Relaxed surfaces of TaBe2Ni5 (Cmmm)

Miller indices refer to the conventional cell with roughly a = 7.3 Å, b = 6.7 Å, c = 3.5 Å. A slab's termination, or an adsorbate's site, needn't be the most stable one. Unless it was free, the lattice is the bulk crystal's, which may come from another functional.

A (110) slab with H added as an adsorbate (8 Be, 1 H, 20 Ni and 4 Ta atoms), relaxed in RPBE with the first 22 atoms held:
33
Lattice="5.069 0 0 0 7.1069 0 0 0 25.0369" pbc="T T F"
Ni 4.068 0 6.55
Ni 4.067 3.553 6.55
Ni 1.004 1.777 7.309
Ni 1.004 5.33 7.309
Be 3.339 1.777 7.631
Be 3.339 5.33 7.631
Ni 2.402 0 8.667
Ta 5.023 0 8.693
Ni 2.402 3.553 8.667
Ta 5.023 3.553 8.693
Ni 3.727 1.777 9.978
Ni 3.727 5.33 9.978
Be 1.372 1.777 10.207
Be 1.372 5.33 10.207
Ni 2.417 0 11.268
Ni 4.952 0 11.268
Ni 2.417 3.553 11.268
Ni 4.952 3.553 11.268
Be 3.462 1.777 12.329
Be 3.462 5.33 12.329
Ni 1.107 1.777 12.559
Ni 1.107 5.33 12.559
Ta 4.946 3.559 13.889
Ni 2.493 3.731 13.892
Ni 2.493 6.93 13.892
Ta 4.946 7.101 13.889
Be 1.874 1.777 14.571
Be 1.407 5.33 15.153
Ni 3.932 5.33 15.282
Ni 3.915 1.777 15.362
Ni 0.969 0.415 15.962
Ni 0.969 3.139 15.962
H 0.076 1.777 16.614

A (110) slab (8 Be, 20 Ni and 4 Ta atoms), relaxed in RPBE with the first 22 atoms held:
32
Lattice="5.069 0 0 0 7.1069 0 0 0 25.0369" pbc="T T F"
Ni 4.068 0 6.55
Ni 4.067 3.553 6.55
Ni 1.004 1.777 7.309
Ni 1.004 5.33 7.309
Be 3.339 1.777 7.631
Be 3.339 5.33 7.631
Ni 2.402 0 8.667
Ta 5.023 0 8.693
Ni 2.402 3.553 8.667
Ta 5.023 3.553 8.693
Ni 3.727 1.777 9.978
Ni 3.727 5.33 9.978
Be 1.372 1.777 10.207
Be 1.372 5.33 10.207
Ni 2.417 0 11.268
Ni 4.952 0 11.268
Ni 2.417 3.553 11.268
Ni 4.952 3.553 11.268
Be 3.462 1.777 12.329
Be 3.462 5.33 12.329
Ni 1.107 1.777 12.559
Ni 1.107 5.33 12.559
Ta 4.878 0.001 13.842
Ta 4.878 3.552 13.842
Ni 2.426 3.562 13.879
Ni 2.426 7.098 13.879
Be 1.498 1.777 14.899
Be 1.473 5.33 14.928
Ni 3.823 1.777 15.226
Ni 3.818 5.33 15.22
Ni 0.75 0.018 15.99
Ni 0.75 3.535 15.99

A (110) slab with N added as an adsorbate (8 Be, 1 N, 20 Ni and 4 Ta atoms), relaxed in RPBE with the first 22 atoms held:
33
Lattice="5.069 0 0 0 7.1069 0 0 0 25.0369" pbc="T T F"
Ni 4.068 0 6.55
Ni 4.067 3.553 6.55
Ni 1.004 1.777 7.309
Ni 1.004 5.33 7.309
Be 3.339 1.777 7.631
Be 3.339 5.33 7.631
Ni 2.402 0 8.667
Ta 5.023 0 8.693
Ni 2.402 3.553 8.667
Ta 5.023 3.553 8.693
Ni 3.727 1.777 9.978
Ni 3.727 5.33 9.978
Be 1.372 1.777 10.207
Be 1.372 5.33 10.207
Ni 2.417 0 11.268
Ni 4.952 0 11.268
Ni 2.417 3.553 11.268
Ni 4.952 3.553 11.268
Be 3.462 1.777 12.329
Be 3.462 5.33 12.329
Ni 1.107 1.777 12.559
Ni 1.107 5.33 12.559
Ni 2.554 6.922 13.639
Ni 2.537 3.792 13.769
Ta 5.001 3.571 13.856
Be 2.547 1.772 14.372
Ta 4.993 0.449 14.544
Be 1.47 5.388 15.01
Ni 3.87 5.391 15.118
Ni 1.325 2.889 15.802
Ni 3.89 2.542 15.873
Ni 2.072 0.366 15.961
N 0.329 1.361 16.243

A (110) slab with N added as an adsorbate (8 Be, 1 N, 20 Ni and 4 Ta atoms), relaxed in RPBE with the first 22 atoms held:
33
Lattice="5.069 0 0 0 7.1069 0 0 0 25.0369" pbc="T T F"
Ni 4.068 0 6.55
Ni 4.067 3.553 6.55
Ni 1.004 1.777 7.309
Ni 1.004 5.33 7.309
Be 3.339 1.777 7.631
Be 3.339 5.33 7.631
Ni 2.402 0 8.667
Ta 5.023 0 8.693
Ni 2.402 3.553 8.667
Ta 5.023 3.553 8.693
Ni 3.727 1.777 9.978
Ni 3.727 5.33 9.978
Be 1.372 1.777 10.207
Be 1.372 5.33 10.207
Ni 2.417 0 11.268
Ni 4.952 0 11.268
Ni 2.417 3.553 11.268
Ni 4.952 3.553 11.268
Be 3.462 1.777 12.329
Be 3.462 5.33 12.329
Ni 1.107 1.777 12.559
Ni 1.107 5.33 12.559
Ta 4.878 0.033 13.792
Ta 4.878 3.521 13.792
Ni 2.413 3.611 13.923
Ni 2.413 7.049 13.923
Be 1.513 1.777 14.903
Be 1.489 5.33 15.111
Ni 3.83 1.777 15.221
Ni 3.865 5.33 15.264
Ni 0.504 0.077 16.087
Ni 0.504 3.476 16.087
N 0.369 5.33 16.369

A (110) slab (8 Be, 20 Ni and 4 Ta atoms), relaxed in RPBE with the first 22 atoms held:
32
Lattice="5.069 0 0 0 7.1069 0 0 0 25.0369" pbc="T T F"
Ni 4.068 0 6.55
Ni 4.067 3.553 6.55
Ni 1.004 1.777 7.309
Ni 1.004 5.33 7.309
Be 3.339 1.777 7.631
Be 3.339 5.33 7.631
Ni 2.402 0 8.667
Ta 5.023 0 8.693
Ni 2.402 3.553 8.667
Ta 5.023 3.553 8.693
Ni 3.727 1.777 9.978
Ni 3.727 5.33 9.978
Be 1.372 1.777 10.207
Be 1.372 5.33 10.207
Ni 2.417 0 11.268
Ni 4.952 0 11.268
Ni 2.417 3.553 11.268
Ni 4.952 3.553 11.268
Be 3.462 1.777 12.329
Be 3.462 5.33 12.329
Ni 1.107 1.777 12.559
Ni 1.107 5.33 12.559
Ni 2.614 6.955 13.596
Ni 2.531 3.837 13.805
Ta 5.01 3.537 13.917
Be 2.477 1.797 14.347
Ta 5.06 0.59 14.581
Be 1.437 5.463 14.962
Ni 3.972 5.503 15.026
Ni 3.809 2.522 15.844
Ni 2.287 0.315 15.893
Ni 1.186 2.634 15.853
